Relaxed surfaces of WNb35N18 (Cm)

Miller indices refer to the conventional cell with roughly a = 15.9 Å, b = 9.2 Å, c = 9.9 Å, beta = 90.0°. A slab's termination, or an adsorbate's site, needn't be the most stable one. Unless it was free, the lattice is the bulk crystal's, which may come from another functional.

A (20-1) slab (36 N, 70 Nb and 2 W atoms), relaxed in r2SCAN with the first 40 atoms held:
108
Lattice="9.173 0 0 4.5865 12.7245 0 0 0 26.7811" pbc="T T F"
Nb 3.035 2.047 11.118
Nb 6.138 2.047 11.118
W 9.173 2.056 11.072
N 9.173 7.188 11.536
Nb 6.114 12.334 11.965
Nb 9.173 12.31 11.968
Nb 12.232 12.334 11.965
Nb 6.118 9.258 12.149
Nb 9.173 9.256 12.148
Nb 12.228 9.258 12.149
N 7.64 10.788 12.051
N 10.706 10.788 12.051
N 4.586 1.652 12.568
Nb 4.586 6.769 12.984
Nb 7.645 6.767 12.997
Nb 10.701 6.767 12.997
N 3.055 5.234 13.087
N 6.118 5.234 13.087
Nb 1.518 3.708 13.165
Nb 4.586 3.71 13.177
Nb 7.654 3.708 13.165
N 4.586 8.836 13.604
Nb 3.065 1.238 14.046
Nb 6.108 1.238 14.046
Nb 9.173 1.237 14.014
N 6.112 12.436 14.127
N 12.234 12.436 14.127
Nb 4.586 10.904 14.226
Nb 7.643 10.913 14.214
Nb 10.703 10.913 14.214
N 9.173 3.304 14.634
Nb 3.07 8.408 15.072
Nb 6.103 8.408 15.072
Nb 9.173 8.426 15.063
Nb 3.068 5.381 15.248
Nb 6.105 5.381 15.248
Nb 9.173 5.37 15.248
N 7.646 6.898 15.165
N 10.7 6.898 15.165
N 9.173 10.494 15.678
N 9.173 3.936 7.615
N 7.646 7.468 7.761
N 10.7 7.468 7.761
Nb 6.067 8.888 8
Nb 12.279 8.888 8
Nb 9.173 8.959 8.006
Nb 9.173 5.903 8.055
Nb 2.94 5.961 8.245
Nb 6.233 5.961 8.245
N 9.173 10.981 8.507
N 3.073 1.879 8.804
N 6.1 1.879 8.804
Nb 1.517 3.419 8.817
Nb 7.656 3.419 8.817
Nb 4.586 3.355 8.969
Nb 4.586 0.321 9.08
Nb 1.624 0.434 9.228
Nb 7.549 0.434 9.228
N 4.586 5.467 9.467
Nb 4.586 10.671 9.91
Nb 7.615 10.693 9.879
Nb 10.731 10.693 9.879
N 6.094 9.123 10.035
N 12.252 9.123 10.035
Nb 4.586 7.558 10.092
Nb 7.677 7.654 10.076
Nb 10.669 7.654 10.076
N 9.173 0.031 10.515
Nb 3.063 5.073 10.934
Nb 6.11 5.073 10.934
Nb 9.173 5.134 10.878
N 1.484 3.569 10.981
N 7.688 3.569 10.981
Nb 1.498 2.867 16.124
Nb 4.586 2.913 16.14
Nb 7.675 2.867 16.124
N 3.079 1.359 16.228
N 6.094 1.359 16.228
Nb 9.173 12.539 16.279
Nb 6.107 12.581 16.28
Nb 12.238 12.581 16.28
N 4.586 5.006 16.732
Nb 7.659 10.034 17.126
Nb 10.687 10.034 17.126
Nb 4.586 10.128 17.142
N 3.105 8.539 17.189
N 6.068 8.539 17.189
W 4.586 7.02 17.254
Nb 7.593 6.987 17.342
Nb 10.753 6.987 17.342
N 4.586 12.218 17.779
Nb 2.962 4.521 18.009
Nb 6.211 4.521 18.009
Nb 9.173 4.645 18.155
Nb 3.029 1.495 18.328
Nb 6.144 1.495 18.328
Nb 9.173 1.595 18.284
N 1.522 3.076 18.451
N 7.651 3.076 18.451
N 9.173 6.698 18.693
Nb 6.224 11.731 19.028
Nb 9.173 11.708 19.011
Nb 12.122 11.731 19.028
Nb 9.173 8.723 19.2
Nb 6.053 8.796 19.221
Nb 12.293 8.796 19.221
N 7.637 10.217 19.447
N 10.709 10.217 19.447

A (20-1) slab (36 N, 70 Nb and 2 W atoms), relaxed in r2SCAN with the first 40 atoms held:
108
Lattice="9.173 0 0 4.5865 12.7245 0 0 0 26.7795" pbc="T T F"
Nb 4.586 10.904 11.109
Nb 7.643 10.913 11.097
Nb 10.703 10.913 11.097
N 9.173 3.304 11.517
Nb 9.173 8.426 11.946
N 7.646 6.898 12.048
N 10.7 6.898 12.048
Nb 3.07 8.408 11.955
Nb 6.103 8.408 11.955
Nb 3.068 5.381 12.131
Nb 6.105 5.381 12.131
Nb 9.173 5.37 12.131
N 9.173 10.494 12.561
Nb 1.529 2.898 12.986
Nb 4.586 2.904 12.992
Nb 7.644 2.898 12.986
N 3.06 1.369 13.086
N 6.113 1.369 13.086
Nb 6.117 12.562 13.173
Nb 9.173 12.559 13.176
Nb 12.229 12.562 13.173
N 4.586 4.996 13.604
Nb 4.586 10.08 14.017
Nb 7.641 10.071 14.018
Nb 10.704 10.071 14.018
N 3.081 8.526 14.11
N 6.092 8.526 14.11
W 4.586 7.011 14.169
Nb 7.622 7.003 14.215
Nb 10.724 7.003 14.215
N 4.586 12.144 14.633
N 1.533 3.019 15.148
N 7.64 3.019 15.148
Nb 9.173 4.541 15.065
Nb 3.059 4.565 15.062
Nb 6.114 4.565 15.062
Nb 3.055 1.489 15.246
Nb 6.118 1.489 15.246
Nb 9.173 1.487 15.244
N 9.173 6.607 15.664
N 9.173 0.152 7.635
N 1.481 3.546 7.764
N 7.692 3.546 7.764
Nb 3.116 4.958 7.975
Nb 6.057 4.958 7.975
Nb 9.173 5.075 7.986
W 9.173 2.027 8.162
Nb 2.91 2.065 8.235
Nb 6.262 2.065 8.235
N 9.173 7.09 8.491
N 7.659 10.726 8.788
N 10.687 10.726 8.788
Nb 6.119 12.279 8.825
Nb 12.227 12.279 8.825
Nb 9.173 12.201 8.949
Nb 9.173 9.156 9.06
Nb 6.224 9.27 9.226
Nb 12.122 9.27 9.226
N 4.586 1.592 9.435
Nb 4.586 6.763 9.873
Nb 7.615 6.798 9.864
Nb 10.731 6.798 9.864
N 3.075 5.228 10.012
N 6.098 5.228 10.012
Nb 4.586 3.668 10.078
Nb 1.493 3.772 10.067
Nb 7.68 3.772 10.067
N 4.586 8.829 10.483
Nb 3.073 1.201 10.933
Nb 6.1 1.201 10.933
Nb 9.173 1.254 10.859
N 6.095 12.439 10.985
N 12.251 12.439 10.985
Nb 6.086 11.695 16.114
Nb 9.173 11.733 16.121
Nb 12.26 11.695 16.114
Nb 9.173 8.648 16.249
Nb 6.096 8.678 16.248
Nb 12.25 8.678 16.248
N 7.658 10.179 16.201
N 10.688 10.179 16.201
N 4.586 1.075 16.719
Nb 4.586 6.242 17.115
Nb 7.668 6.161 17.131
Nb 10.678 6.161 17.131
N 3.079 4.683 17.178
N 6.094 4.683 17.178
Nb 1.56 3.118 17.327
Nb 4.586 3.141 17.3
Nb 7.613 3.118 17.327
N 4.586 8.327 17.76
Nb 2.953 0.615 17.992
Nb 6.22 0.615 17.992
Nb 9.173 0.76 18.142
Nb 7.61 10.324 18.303
Nb 10.736 10.324 18.303
Nb 4.586 10.427 18.266
N 6.101 11.906 18.441
N 12.245 11.906 18.441
N 9.173 2.82 18.694
Nb 9.173 7.848 19.003
Nb 2.953 7.857 19.018
Nb 6.22 7.857 19.018
Nb 9.173 4.846 19.208
Nb 3.1 4.933 19.216
Nb 6.073 4.933 19.216
N 7.646 6.352 19.439
N 10.7 6.352 19.439

A (111) slab (36 N, 70 Nb and 2 W atoms), relaxed in r2SCAN with the first 40 atoms held:
108
Lattice="9.176 0 0 -4.5729 12.7358 0 0 0 26.7628" pbc="T T F"
Nb 1.535 0.17 11.102
Nb 4.594 0.164 11.095
Nb 7.655 0.168 11.095
N -0.015 7.786 11.556
Nb 3.061 2.647 11.954
Nb 6.119 2.647 11.957
Nb 0.002 2.653 11.957
N 1.533 4.184 12.046
N 7.65 4.178 12.043
Nb 3.064 5.711 12.141
Nb 6.14 5.721 12.136
Nb -0.006 5.715 12.151
N 0.003 0.581 12.562
W -1.486 8.212 12.982
Nb 1.533 8.202 12.989
Nb 4.622 8.191 12.988
N -3.017 9.7 13.077
N 3.082 9.714 13.071
Nb -1.5 11.232 13.165
Nb 4.613 11.248 13.167
Nb 1.558 11.256 13.167
N 4.604 6.127 13.596
Nb 1.532 0.998 14.027
Nb 4.586 0.994 14.022
Nb 7.647 0.991 14.022
N 3.065 2.526 14.119
N 6.116 2.52 14.119
Nb 1.534 4.049 14.203
Nb 7.65 4.04 14.208
Nb 4.593 4.057 14.21
N 0.022 11.663 14.627
Nb 0.004 6.533 15.026
Nb 6.14 6.548 15.042
Nb 3.072 6.538 15.056
N -1.512 8.071 15.114
N 1.54 8.061 15.148
Nb -3.04 9.6 15.24
Nb 0.016 9.591 15.217
Nb 3.079 9.592 15.233
N 0.012 4.47 15.664
N 0.01 11.029 7.624
N -1.524 7.492 7.765
N 1.53 7.502 7.764
Nb 0.006 6.003 8.007
Nb 3.107 6.076 7.993
Nb 6.084 6.067 7.993
Nb 0 9.059 8.062
Nb -2.946 9 8.222
Nb 2.945 9.006 8.238
N 0.003 3.985 8.502
N 1.514 0.349 8.793
N 7.665 0.35 8.788
Nb -1.515 11.534 8.817
Nb 1.545 11.536 8.81
Nb 4.604 11.608 8.954
Nb 0.002 1.918 9.067
Nb 2.951 1.809 9.224
Nb 6.232 1.812 9.223
N 4.602 9.5 9.46
Nb 1.561 4.273 9.873
Nb 4.589 4.307 9.909
Nb 7.621 4.275 9.87
N 3.072 5.847 10.029
N 6.106 5.845 10.028
Nb -1.508 7.331 10.084
Nb 1.491 7.315 10.079
Nb 4.587 7.403 10.065
N 4.591 2.24 10.487
Nb 0.01 9.836 10.899
Nb -3.041 9.857 10.932
Nb 3.083 9.877 10.927
N -1.5 11.37 10.981
N 1.53 11.369 10.975
Nb -1.481 12.096 16.122
Nb 1.516 12.099 16.119
Nb 4.602 12.068 16.119
N 1.509 0.875 16.21
N 7.665 0.879 16.209
Nb 0.001 2.415 16.263
Nb 3.076 2.365 16.261
Nb 6.112 2.381 16.275
N 4.605 10.001 16.715
Nb 4.609 4.842 17.117
Nb -1.499 4.913 17.108
Nb 1.521 4.915 17.108
N 3.094 6.4 17.185
N 6.112 6.395 17.159
Nb 4.599 7.937 17.29
Nb -1.532 7.958 17.318
Nb 1.586 7.968 17.32
N 4.573 2.746 17.777
Nb -2.937 10.456 17.994
Nb 2.978 10.463 17.995
Nb 0.022 10.315 18.148
Nb 4.585 0.647 18.292
Nb 7.601 0.742 18.313
Nb 1.586 0.76 18.31
N 1.529 11.899 18.446
N -1.505 11.895 18.451
N 0.022 8.249 18.688
W 2.857 3.19 18.854
Nb -0.026 3.22 19.013
Nb 6.175 3.259 19.03
Nb 3.153 6.033 19.212
Nb 0.041 6.211 19.186
Nb 6.127 6.215 19.209
N 1.537 4.645 19.447
N -1.543 4.755 19.412

A (100) slab (36 N, 70 Nb and 2 W atoms), relaxed in r2SCAN with the first 48 atoms held:
108
Lattice="9.173 0 0 0 9.9483 0 0 0 29.8063" pbc="T T F"
Nb 1.531 3.721 11.799
Nb 4.586 3.728 11.804
Nb 7.641 3.721 11.799
Nb 1.521 8.689 11.818
Nb 4.586 8.709 11.792
Nb 7.652 8.689 11.818
Nb 0 1.214 12.684
Nb 3.068 1.22 12.672
Nb 6.105 1.22 12.672
Nb 0 6.19 12.696
Nb 3.056 6.194 12.696
Nb 6.117 6.194 12.696
N 1.531 2.46 13.564
N 7.642 2.46 13.564
N 4.586 4.955 13.574
N 1.526 7.444 13.584
N 7.647 7.444 13.584
N 4.586 9.935 13.567
Nb 0 3.724 14.443
Nb 3.058 3.714 14.452
Nb 6.115 3.714 14.452
Nb 0 8.701 14.469
Nb 3.057 8.7 14.461
Nb 6.116 8.7 14.461
Nb 1.519 1.225 15.344
Nb 4.586 1.217 15.338
Nb 7.654 1.225 15.344
Nb 1.531 6.188 15.345
Nb 4.586 6.188 15.343
Nb 7.642 6.188 15.345
N 3.06 2.462 16.227
N 6.113 2.462 16.227
N 0 4.95 16.218
N 3.054 7.445 16.225
N 6.119 7.445 16.225
N 0 0.005 16.253
Nb 1.517 3.699 17.097
Nb 4.586 3.719 17.102
Nb 7.656 3.699 17.097
Nb 1.528 8.705 17.123
Nb 4.586 8.685 17.11
Nb 7.645 8.705 17.123
W 0 1.225 17.954
Nb 3.035 1.19 17.984
Nb 6.138 1.19 17.984
Nb 0 6.177 17.996
Nb 3.056 6.191 17.992
Nb 6.117 6.191 17.992
Nb 3.083 1.218 7.648
Nb 6.09 1.218 7.648
Nb 0 6.161 7.636
Nb 3.061 6.192 7.641
Nb 6.112 6.192 7.641
Nb 0 1.174 7.652
N 1.527 2.474 8.231
N 7.646 2.474 8.231
N 4.586 4.876 8.238
N 1.531 7.464 8.23
N 7.642 7.464 8.23
N 4.586 9.86 8.299
Nb 0 3.704 9.082
Nb 3.049 3.687 9.106
Nb 6.124 3.687 9.106
Nb 0 8.675 9.09
Nb 3.031 8.683 9.131
Nb 6.142 8.683 9.131
W 4.586 1.258 10.005
Nb 4.586 6.214 10.046
Nb 1.543 1.185 10.08
Nb 7.63 1.185 10.08
Nb 1.53 6.176 10.077
Nb 7.643 6.176 10.077
N 3.081 2.478 10.911
N 6.092 2.478 10.911
N 0 4.919 10.926
N 3.057 7.463 10.938
N 6.116 7.463 10.938
N 0 9.892 10.927
N 1.507 2.427 18.844
N 7.666 2.427 18.844
N 4.586 0.015 18.869
N 4.586 4.994 18.87
N 1.525 7.417 18.869
N 7.648 7.417 18.869
Nb 3.056 3.733 19.709
Nb 6.117 3.733 19.709
Nb 0 8.684 19.733
Nb 3.064 8.697 19.73
Nb 6.109 8.697 19.73
Nb 0 3.693 19.755
Nb 1.535 1.241 20.661
Nb 4.586 1.226 20.702
Nb 7.638 1.241 20.661
Nb 1.547 6.214 20.691
Nb 4.586 6.199 20.719
Nb 7.626 6.214 20.691
N 0 0.067 21.537
N 3.057 2.444 21.555
N 6.116 2.444 21.555
N 0 5.032 21.554
N 3.059 7.419 21.584
N 6.114 7.419 21.584
Nb 4.586 3.746 22.147
Nb 1.523 3.71 22.153
Nb 7.65 3.71 22.153
Nb 1.522 8.706 22.153
Nb 4.586 8.722 22.17
Nb 7.651 8.706 22.153

A (110) slab (36 N, 70 Nb and 2 W atoms), relaxed in r2SCAN with the first 48 atoms held:
108
Lattice="9.176 0 0 0.012 9.9483 0 0 0 29.7975" pbc="T T F"
Nb 0.019 1.231 11.81
W 3.087 1.244 11.793
Nb 6.106 1.24 11.804
Nb 3.056 6.195 11.814
Nb 6.117 6.203 11.815
Nb 9.174 6.205 11.811
Nb 1.533 3.738 12.691
Nb 4.589 3.716 12.678
Nb 7.652 3.727 12.691
Nb 1.549 8.718 12.685
Nb 4.579 8.722 12.701
Nb 7.649 8.713 12.695
N 3.061 2.464 13.546
N 6.113 2.477 13.579
N 9.177 4.966 13.576
N 3.059 7.453 13.575
N 6.118 7.459 13.573
N 0.013 9.946 13.573
Nb 1.537 1.229 14.44
Nb 4.577 1.207 14.437
Nb 7.645 1.23 14.457
Nb 1.528 6.203 14.463
Nb 4.587 6.208 14.459
Nb 7.646 6.201 14.46
Nb 3.064 3.728 15.335
Nb 6.12 3.734 15.339
Nb 9.179 3.725 15.338
Nb 6.118 8.7 15.344
Nb 9.178 8.711 15.344
Nb 3.059 8.696 15.353
N 1.534 2.469 16.218
N 7.64 2.475 16.224
N 4.588 4.966 16.224
N 1.525 7.453 16.232
N 7.65 7.458 16.228
N 4.597 9.941 16.223
Nb 3.06 1.221 17.103
Nb 6.128 1.205 17.124
Nb 9.173 1.237 17.118
Nb 3.056 6.197 17.11
Nb 6.117 6.206 17.109
Nb 9.171 6.199 17.108
Nb 1.54 3.733 17.983
Nb 4.595 3.726 17.988
Nb 7.658 3.712 17.996
Nb 1.523 8.711 17.996
Nb 4.579 8.694 17.988
Nb 7.636 8.718 17.999
Nb 7.668 3.745 7.64
Nb 4.601 3.77 7.635
Nb 1.494 8.699 7.624
Nb 7.627 8.731 7.648
Nb 1.542 3.746 7.657
Nb 4.558 8.767 7.661
N 9.17 0.082 8.249
N 3.067 2.465 8.231
N 6.129 2.473 8.231
N 0.006 5.063 8.25
N 3.048 7.457 8.243
N 6.099 7.453 8.23
Nb 1.567 1.231 9.126
Nb 4.597 1.268 9.107
Nb 7.641 1.262 9.123
Nb 1.545 6.239 9.126
Nb 4.58 6.219 9.083
Nb 7.625 6.237 9.109
Nb 0.016 3.709 10.042
Nb 9.166 8.679 10.04
Nb 3.074 3.735 10.088
Nb 6.133 3.763 10.076
Nb 6.107 8.734 10.086
Nb 3.045 8.751 10.09
N 4.558 0.058 10.945
N 1.56 2.446 10.948
N 7.655 2.459 10.936
N 4.594 5.01 10.924
N 1.53 7.439 10.94
N 7.638 7.438 10.937
N 3.061 2.488 18.862
N 6.143 2.475 18.876
N 9.178 4.92 18.867
N 3.046 7.472 18.869
N 6.116 7.471 18.867
N 9.153 9.921 18.887
Nb 1.514 1.211 19.713
W 7.653 1.204 19.712
Nb 1.521 6.178 19.724
Nb 7.638 6.171 19.717
Nb 4.599 1.244 19.754
Nb 4.578 6.228 19.758
Nb 0.011 3.694 20.692
Nb 3.046 3.689 20.683
Nb 6.135 3.721 20.682
Nb 3.045 8.669 20.698
Nb 6.152 8.695 20.675
Nb 9.171 8.686 20.71
N 7.636 2.471 21.504
N 4.594 9.856 21.547
N 1.512 2.474 21.571
N 4.576 4.878 21.552
N 1.511 7.458 21.58
N 7.634 7.458 21.562
Nb 6.097 1.23 22.148
Nb 9.134 1.157 22.126
Nb 3.042 1.204 22.156
Nb 9.147 6.149 22.152
Nb 3.034 6.175 22.164
Nb 6.082 6.206 22.163

A (010) slab (54 N, 105 Nb and 3 W atoms), relaxed in r2SCAN:
162
Lattice="9.9483 0 0 -0.0221 15.8951 0 0 0 27.0556" pbc="T T F"
N 2.481 7.949 7.448
N 7.451 7.944 7.439
N 7.451 13.249 7.446
N 2.442 2.623 7.52
N 7.473 2.654 7.46
N 2.458 13.252 7.466
Nb 3.531 0.953 7.601
Nb 8.575 0.986 7.561
Nb 1.389 4.312 7.586
Nb 6.376 4.324 7.568
Nb 3.545 6.261 7.562
Nb 8.524 6.26 7.568
Nb 1.401 9.629 7.571
Nb 6.371 9.624 7.561
Nb 3.547 11.569 7.566
Nb 8.529 11.571 7.563
Nb 1.386 14.946 7.572
Nb 6.371 14.923 7.558
N 4.963 15.893 8.848
N 0.014 0.033 8.878
W 1.221 1.716 8.944
Nb 6.213 1.752 8.915
Nb 3.734 3.548 8.917
Nb 8.726 3.527 8.937
N 4.968 5.296 8.855
N 9.936 5.295 8.865
Nb 1.231 7.043 8.916
Nb 6.2 7.046 8.914
Nb 8.695 8.847 8.908
Nb 3.723 8.85 8.92
N -0.009 10.593 8.861
N 4.96 10.6 8.856
Nb 1.214 12.349 8.923
Nb 6.196 12.349 8.912
Nb 3.727 14.136 8.919
Nb 8.701 14.166 8.909
Nb 3.732 0.866 10.437
Nb 8.711 0.877 10.45
Nb 1.238 4.419 10.437
Nb 6.209 4.434 10.446
Nb 3.727 6.165 10.448
Nb 8.707 6.175 10.448
Nb 6.202 9.729 10.445
Nb 3.717 11.46 10.448
Nb 8.688 11.473 10.431
Nb 1.227 15.027 10.442
Nb 6.196 15.026 10.443
N 2.472 2.633 10.469
N 7.455 2.651 10.484
N 2.474 7.949 10.483
N 7.456 7.952 10.482
Nb 1.208 9.721 10.469
N 2.463 13.24 10.486
N 7.446 13.252 10.479
N 2.488 0.004 11.994
N 7.462 -0.001 11.994
Nb 1.217 1.763 11.974
Nb 6.209 1.772 11.997
Nb 3.729 3.526 11.995
Nb 8.704 3.537 12.003
N 2.473 5.297 11.993
N 7.455 5.308 11.995
Nb 1.234 7.075 12.007
Nb 6.201 7.074 11.994
Nb 3.713 8.822 12.009
Nb 8.714 8.843 11.995
N 2.457 10.579 12.018
N 7.448 10.599 11.993
Nb 1.222 12.35 12.009
Nb 6.195 12.368 11.995
Nb 3.718 14.124 11.996
Nb 8.699 14.126 11.995
Nb 3.731 0.888 13.528
Nb 8.705 0.89 13.528
N 0.003 2.647 13.528
N 4.97 2.652 13.528
Nb 1.232 4.409 13.528
Nb 6.205 4.419 13.528
Nb 3.733 6.174 13.528
Nb 8.705 6.197 13.528
N 4.964 7.944 13.528
N 0.011 7.981 13.528
W 1.234 9.682 13.528
Nb 6.197 9.716 13.528
Nb 3.728 11.476 13.528
Nb 8.706 11.466 13.528
N -0.016 13.239 13.528
N 4.956 13.245 13.528
Nb 1.223 15.006 13.528
Nb 6.192 15.01 13.528
Nb 1.234 7.075 15.049
Nb 3.713 8.822 15.047
N 2.457 10.579 15.038
Nb 1.222 12.35 15.046
N 2.488 0.004 15.062
N 7.462 -0.001 15.062
Nb 1.217 1.763 15.082
Nb 6.209 1.772 15.059
Nb 3.729 3.526 15.061
Nb 8.704 3.537 15.052
N 2.473 5.297 15.063
N 7.455 5.308 15.06
Nb 6.201 7.074 15.061
Nb 8.714 8.843 15.06
N 7.448 10.599 15.062
Nb 6.195 12.368 15.06
Nb 3.718 14.124 15.059
Nb 8.699 14.126 15.06
Nb 3.732 0.866 16.618
Nb 8.711 0.877 16.606
N 2.472 2.633 16.587
N 7.455 2.651 16.572
Nb 1.238 4.419 16.619
Nb 6.209 4.434 16.61
Nb 3.727 6.165 16.608
Nb 8.707 6.175 16.607
N 2.474 7.949 16.572
N 7.456 7.952 16.574
Nb 1.208 9.721 16.587
Nb 6.202 9.729 16.61
Nb 3.717 11.46 16.608
Nb 8.688 11.473 16.624
N 2.463 13.24 16.57
N 7.446 13.252 16.577
Nb 1.227 15.027 16.614
Nb 6.196 15.026 16.612
W 1.221 1.716 18.112
Nb 6.213 1.752 18.141
Nb 3.734 3.548 18.138
Nb 8.726 3.527 18.119
Nb 1.231 7.043 18.139
Nb 6.2 7.046 18.141
Nb 8.695 8.847 18.147
Nb 3.723 8.85 18.135
Nb 1.214 12.349 18.133
Nb 6.196 12.349 18.143
Nb 3.727 14.136 18.136
Nb 8.701 14.166 18.147
N 0.014 0.033 18.177
N 4.968 5.296 18.201
N 9.936 5.295 18.191
N -0.009 10.593 18.195
N 4.96 10.6 18.2
N 4.963 15.893 18.208
Nb 3.531 0.953 19.455
Nb 8.575 0.986 19.494
N 2.442 2.623 19.535
Nb 1.389 4.312 19.47
Nb 6.376 4.324 19.488
Nb 3.545 6.261 19.494
Nb 8.524 6.26 19.488
Nb 1.401 9.629 19.485
Nb 6.371 9.624 19.495
Nb 3.547 11.569 19.49
Nb 8.529 11.571 19.492
Nb 1.386 14.946 19.484
Nb 6.371 14.923 19.497
N 7.473 2.654 19.595
N 2.481 7.949 19.608
N 7.451 7.944 19.617
N 7.451 13.249 19.61
N 2.458 13.252 19.59

A (310) slab (54 N, 105 Nb and 3 W atoms), relaxed in r2SCAN with the first 54 atoms held:
162
Lattice="9.9483 0 0 -0.0111 15.8898 0 0 0 27.0568" pbc="T T F"
Nb 1.225 0.883 12.015
Nb 6.188 0.894 12.009
N 2.462 2.659 12.008
N 7.445 2.653 12.009
Nb 3.719 4.419 12.002
Nb 8.685 4.423 12.01
Nb 1.19 6.203 11.99
Nb 6.191 6.189 12.007
N 2.446 7.963 11.978
N 7.435 7.956 12.007
Nb 3.717 9.715 12.002
Nb 8.697 9.709 11.992
Nb 1.209 11.465 11.995
Nb 6.182 11.487 12.009
N 2.449 13.242 11.999
N 7.433 13.256 12.014
Nb 3.712 15.007 11.993
Nb 8.69 15.02 12.016
N 4.95 0.005 13.531
Nb 3.699 1.758 13.534
Nb 1.19 3.517 13.542
Nb 6.191 3.539 13.538
N 4.95 5.304 13.536
N 9.924 5.303 13.532
Nb 3.709 7.068 13.526
Nb 8.678 7.068 13.548
Nb 1.209 8.835 13.514
Nb 6.182 8.836 13.54
N 4.944 10.601 13.535
N 9.924 10.597 13.529
Nb 3.703 12.363 13.531
Nb 8.689 12.369 13.539
Nb 1.214 14.143 13.534
Nb 6.177 14.132 13.541
N 0.005 0.023 13.562
Nb 8.705 1.781 13.55
W 1.225 0.873 15.034
Nb 6.177 0.894 15.07
N 2.446 2.627 15.06
N 7.435 2.655 15.069
Nb 3.709 4.415 15.058
Nb 8.678 4.434 15.069
Nb 1.203 6.184 15.058
Nb 6.178 6.19 15.069
N 2.449 7.95 15.055
N 7.433 7.956 15.075
Nb 3.703 9.716 15.059
Nb 8.689 9.72 15.068
Nb 1.206 11.483 15.062
Nb 6.177 11.486 15.067
N 2.451 13.25 15.068
N 7.434 13.254 15.064
Nb 3.688 15.021 15.051
Nb 8.694 15.025 15.079
N 2.468 0.003 7.452
N 7.445 0.008 7.452
N 2.464 5.304 7.453
N 7.457 5.315 7.458
N 2.451 10.593 7.474
N 7.453 10.595 7.465
Nb 3.548 1.684 7.567
Nb 8.522 1.687 7.572
Nb 1.399 3.616 7.571
Nb 6.375 3.632 7.571
Nb 3.558 6.971 7.554
Nb 8.54 6.989 7.598
Nb 1.394 8.907 7.602
Nb 6.369 8.922 7.576
Nb 3.539 12.269 7.578
Nb 8.511 12.287 7.569
Nb 1.384 14.209 7.571
Nb 6.358 14.218 7.572
Nb 1.221 0.902 8.921
Nb 6.198 0.91 8.926
N 4.959 2.656 8.861
N 9.932 2.656 8.866
Nb 3.716 4.4 8.921
Nb 8.694 4.407 8.935
Nb 1.224 6.206 8.921
Nb 6.195 6.205 8.929
N 4.957 7.947 8.856
N 9.936 7.965 8.91
Nb 3.717 9.688 8.928
Nb 8.703 9.715 8.943
Nb 1.195 11.486 8.938
Nb 6.19 11.498 8.925
N 4.951 13.244 8.866
N 9.92 13.246 8.865
Nb 3.708 14.99 8.921
Nb 8.681 15.001 8.927
Nb 3.698 7.09 10.437
W 1.226 8.801 10.42
Nb 3.703 12.371 10.447
N 2.465 0.003 10.488
N 7.446 0.009 10.499
Nb 3.716 1.784 10.451
Nb 8.696 1.786 10.461
Nb 1.22 3.526 10.455
Nb 6.192 3.526 10.456
N 2.463 5.307 10.493
N 7.442 5.308 10.494
Nb 8.702 7.089 10.477
Nb 6.187 8.822 10.457
N 2.444 10.564 10.486
N 7.434 10.602 10.496
Nb 8.675 12.391 10.454
Nb 1.204 14.115 10.456
Nb 6.183 14.121 10.459
N 2.448 0.022 16.548
N 7.435 0.01 16.582
Nb 3.714 1.785 16.621
Nb 8.694 1.779 16.599
Nb 1.212 3.509 16.605
Nb 6.186 3.53 16.619
N 2.452 5.296 16.576
N 7.426 5.311 16.587
Nb 3.708 7.082 16.617
Nb 8.677 7.087 16.62
Nb 1.199 8.821 16.598
Nb 6.182 8.826 16.621
N 2.451 10.603 16.578
N 7.438 10.6 16.585
Nb 3.706 12.383 16.605
Nb 8.68 12.38 16.617
Nb 1.188 14.138 16.604
Nb 6.181 14.117 16.619
Nb 1.203 0.902 18.114
Nb 3.712 4.418 18.146
Nb 8.681 4.401 18.147
Nb 3.713 9.704 18.119
Nb 3.697 14.982 18.144
Nb 6.19 0.911 18.151
N 4.952 2.664 18.207
N 9.92 2.651 18.195
Nb 1.21 6.209 18.154
Nb 6.192 6.215 18.157
N 4.934 7.946 18.224
N 9.898 7.951 18.191
Nb 8.678 9.708 18.153
Nb 1.206 11.513 18.151
Nb 6.19 11.504 18.155
N 4.933 13.238 18.211
N 9.908 13.251 18.201
Nb 8.662 14.992 18.16
W 1.444 8.894 19.334
Nb 3.534 1.687 19.48
Nb 8.505 1.69 19.494
Nb 1.376 3.616 19.487
Nb 6.369 3.633 19.504
Nb 3.483 7.014 19.529
Nb 8.559 6.976 19.522
Nb 6.361 8.92 19.501
Nb 3.522 12.239 19.502
Nb 8.503 12.286 19.51
Nb 1.372 14.215 19.486
Nb 6.329 14.221 19.506
N 2.449 0.016 19.588
N 7.43 0.007 19.628
N 2.468 5.295 19.609
N 7.44 5.318 19.627
N 2.431 10.545 19.646
N 7.441 10.598 19.64
